Relaxed structures: Pm-3m YZn(100) on Fm-3m ZrN(100)

4 cells of YZn(100) on 5 of ZrN(100), with [001] along [01-3]; the film is strained by +1.9% and +1.9% in the plane and −1.7% along its normal. The learned potential PET-MAD placed the film on the substrate, for up to three pairs of terminations. DFT then relaxed up to 6 Å on each side of the interface, with the rest of the substrate held and the rest of the film rigid, and the same atoms of each slab alone.

The interface (30 N, 16 Y, 16 Zn and 30 Zr atoms), relaxed in r2SCAN+rVV10:
92
Lattice="3.2387 6.4773 0 -6.4773 3.2387 0 0 0 40.32" pbc="T T F"
N -6.473 3.24 7.06
N -3.234 3.24 7.06
N 0.004 3.24 7.06
N -3.234 6.478 7.06
N 0.004 6.478 7.06
Zr -1.618 1.62 7.264
Zr -4.856 4.858 7.264
Zr -1.618 4.858 7.264
Zr 1.621 4.858 7.264
Zr -1.618 8.097 7.264
N -1.617 1.619 9.415
Zr -3.239 3.237 9.448
Zr -0.001 3.237 9.448
N -4.856 4.857 9.415
N -1.617 4.857 9.415
N 1.621 4.857 9.415
Zr -3.239 6.476 9.448
Zr 0 6.476 9.448
Zr 3.238 6.476 9.448
N -1.617 8.096 9.415
N 0 0 11.725
Zr -1.619 1.619 11.725
N -3.239 3.239 11.725
N 0 3.239 11.725
Zr -4.858 4.858 11.725
Zr -1.619 4.858 11.725
Zr 1.619 4.858 11.725
N -3.239 6.477 11.725
N 0 6.477 11.725
Zr -1.619 8.097 11.725
Zr 0 0 14.015
N -1.619 1.619 14.015
Zr -3.239 3.239 14.015
Zr 0 3.239 14.015
N -4.858 4.858 14.015
N -1.619 4.858 14.015
N 1.619 4.858 14.015
Zr -3.239 6.477 14.015
Zr 0 6.477 14.015
N -1.619 8.097 14.015
Zr -1.619 1.619 16.277
N -6.469 3.238 16.326
N -3.247 3.239 16.326
N 0.001 3.247 16.326
Zr -4.855 4.869 16.332
Zr -1.631 4.861 16.332
Zr 1.631 4.855 16.332
N -0.001 6.469 16.326
Zr -1.622 8.086 16.332
N -3.239 6.477 16.358
N -1.619 1.619 18.497
Zr -3.251 3.227 18.556
Zr -6.465 3.251 18.557
Zr -0.012 3.251 18.557
N -1.639 4.811 18.642
N -4.905 4.878 18.642
N 1.639 4.905 18.642
Zr -3.239 6.478 18.649
Zr 0.012 6.465 18.556
N -1.572 8.077 18.642
Y -1.771 4.446 21.181
Y -5.271 5.01 21.182
Y 1.772 5.272 21.181
Y -1.205 7.945 21.182
Zn -1.617 1.621 22.835
Zn -3.238 6.478 23.041
Zn -4.857 3.239 23.387
Zn 0.001 4.858 23.387
Y 0.775 2.498 24.82
Y -2.496 4.013 24.82
Y 2.498 5.704 24.819
Y -0.773 7.219 24.819
Zn -1.618 1.62 26.619
Zn -4.857 3.24 26.619
Zn 0.001 4.859 26.619
Zn -3.237 6.478 26.619
Y 0.811 2.43 28.365
Y -2.428 4.049 28.365
Y 2.43 5.669 28.365
Y -0.808 7.288 28.365
Zn -1.616 1.622 30.086
Zn -4.854 3.241 30.086
Zn 0.004 4.861 30.086
Zn -3.235 6.48 30.086
Y 0.808 2.425 31.863
Y -2.43 4.044 31.863
Y 2.428 5.663 31.863
Y -0.811 7.283 31.863
Zn -1.618 1.615 33.403
Zn -4.856 3.234 33.403
Zn 0.002 4.853 33.403
Zn -3.237 6.473 33.403

The strained slab of Pm-3m YZn(100) alone (16 Y and 16 Zn atoms), relaxed in r2SCAN+rVV10:
32
Lattice="3.2387 6.4773 0 -6.4773 3.2387 0 0 0 25.6" pbc="T T F"
Y 0.813 2.432 6.762
Y -2.425 4.053 6.763
Y 2.433 5.67 6.763
Y -0.804 7.291 6.763
Zn -1.614 1.623 8.345
Zn -4.853 3.243 8.344
Zn 0.005 4.862 8.344
Zn -3.234 6.481 8.343
Y 0.815 2.434 10.195
Y -2.424 4.051 10.195
Y 2.433 5.673 10.195
Y -0.807 7.29 10.194
Zn -1.615 1.624 11.978
Zn -4.853 3.243 11.978
Zn 0.005 4.862 11.978
Zn -3.234 6.482 11.978
Y 0.815 2.433 13.724
Y -2.424 4.053 13.724
Y 2.434 5.672 13.724
Y -0.805 7.291 13.724
Zn -1.612 1.625 15.445
Zn -4.851 3.245 15.445
Zn 0.007 4.864 15.445
Zn -3.232 6.483 15.445
Y 0.812 2.428 17.222
Y -2.427 4.047 17.222
Y 2.431 5.667 17.222
Y -0.808 7.286 17.222
Zn -1.614 1.618 18.762
Zn -4.853 3.237 18.762
Zn 0.005 4.857 18.762
Zn -3.234 6.476 18.762

The interface (30 N, 16 Y, 16 Zn and 30 Zr atoms), relaxed in r2SCAN+rVV10:
92
Lattice="3.2387 6.4773 0 -6.4773 3.2387 0 0 0 40.32" pbc="T T F"
N -6.473 3.24 7.349
N -3.234 3.24 7.349
N 0.004 3.24 7.349
N -3.234 6.478 7.349
N 0.004 6.478 7.349
Zr -1.618 1.62 7.552
Zr -4.856 4.858 7.552
Zr -1.618 4.858 7.552
Zr 1.621 4.858 7.552
Zr -1.618 8.097 7.552
N -1.617 1.619 9.704
Zr -3.239 3.237 9.737
Zr -0.001 3.237 9.737
N -4.856 4.857 9.704
N -1.617 4.857 9.704
N 1.621 4.857 9.704
Zr -3.239 6.476 9.737
Zr 0 6.476 9.737
Zr 3.238 6.476 9.737
N -1.617 8.096 9.704
N 0 0 12.013
Zr -1.619 1.619 12.013
N -3.239 3.239 12.013
N 0 3.239 12.013
Zr -4.858 4.858 12.013
Zr -1.619 4.858 12.013
Zr 1.619 4.858 12.013
N -3.239 6.477 12.013
N 0 6.477 12.013
Zr -1.619 8.097 12.013
Zr 0 0 14.303
N -1.619 1.619 14.303
Zr -3.239 3.239 14.303
Zr 0 3.239 14.303
N -4.858 4.858 14.303
N -1.619 4.858 14.303
N 1.619 4.858 14.303
Zr -3.239 6.477 14.303
Zr 0 6.477 14.303
N -1.619 8.097 14.303
Zr -1.612 1.617 16.629
N -0.007 3.236 16.634
Zr 1.621 4.85 16.584
Zr -4.863 4.86 16.609
Zr -1.635 4.857 16.606
Zr -1.626 8.096 16.604
N -3.238 3.227 16.654
N -3.245 6.476 16.667
N 0.003 6.478 16.655
N 3.233 6.478 16.659
N 1.607 4.841 18.79
N -4.85 4.86 18.818
N -1.658 4.866 18.775
N -1.617 8.079 18.8
N -1.61 1.619 18.932
Zr -0.006 3.256 18.936
Zr 0.052 6.431 18.934
Zr -3.272 3.221 18.957
Zr -3.266 6.523 19
Zr 3.222 6.483 19.015
Zn -1.769 4.754 20.85
Zn -1.29 7.845 20.882
Zn -5.018 5.171 21.005
Y -1.492 1.783 21.654
Zn -3.291 9.083 21.694
Y 0.629 4.737 22.492
Y -2.655 6.479 22.932
Y -4.092 3.327 22.954
Zn 2.897 5.915 24.291
Zn -0.017 7.227 24.409
Zn 1.216 2.449 24.462
Zn -1.596 3.939 24.451
Y -1.004 1.629 26.227
Y -4.243 3.248 26.227
Y 0.615 4.867 26.227
Y -2.624 6.487 26.227
Zn -1.814 4.058 27.973
Zn -5.053 5.677 27.973
Zn -0.195 7.296 27.973
Zn -3.433 8.916 27.973
Y -1.004 1.628 29.702
Y -4.243 3.247 29.702
Y 0.615 4.866 29.702
Y -2.624 6.486 29.702
Zn -1.814 4.057 31.517
Zn -5.053 5.676 31.517
Zn -0.195 7.296 31.517
Zn -3.433 8.915 31.517
Y -1.007 1.622 33.101
Y -4.246 3.241 33.101
Y 0.612 4.861 33.101
Y -2.627 6.48 33.101

The strained slab of Pm-3m YZn(100) alone (16 Y and 16 Zn atoms), relaxed in r2SCAN+rVV10:
32
Lattice="3.2387 6.4773 0 -6.4773 3.2387 0 0 0 25.6" pbc="T T F"
Zn -2.109 4.499 6.68
Zn -4.633 5.761 6.68
Zn -0.764 7.188 6.68
Zn -3.289 8.45 6.68
Y -1.079 1.616 8.078
Y 0.54 4.855 8.237
Y -4.318 3.236 8.309
Y -2.698 6.474 8.592
Zn 1.191 2.411 10.12
Zn -1.806 3.909 10.12
Zn 2.886 5.801 10.12
Zn -0.111 7.299 10.119
Y -1.079 1.617 11.886
Y -4.318 3.236 11.886
Y 0.54 4.855 11.886
Y -2.698 6.474 11.886
Zn -1.889 4.045 13.632
Zn -5.127 5.665 13.632
Zn -0.269 7.284 13.632
Zn -3.508 8.903 13.632
Y -1.079 1.615 15.361
Y -4.318 3.235 15.361
Y 0.54 4.854 15.361
Y -2.698 6.473 15.361
Zn -1.889 4.045 17.176
Zn -5.128 5.664 17.176
Zn -0.27 7.283 17.176
Zn -3.508 8.903 17.176
Y -1.082 1.61 18.761
Y -4.321 3.229 18.761
Y 0.537 4.848 18.761
Y -2.701 6.468 18.761
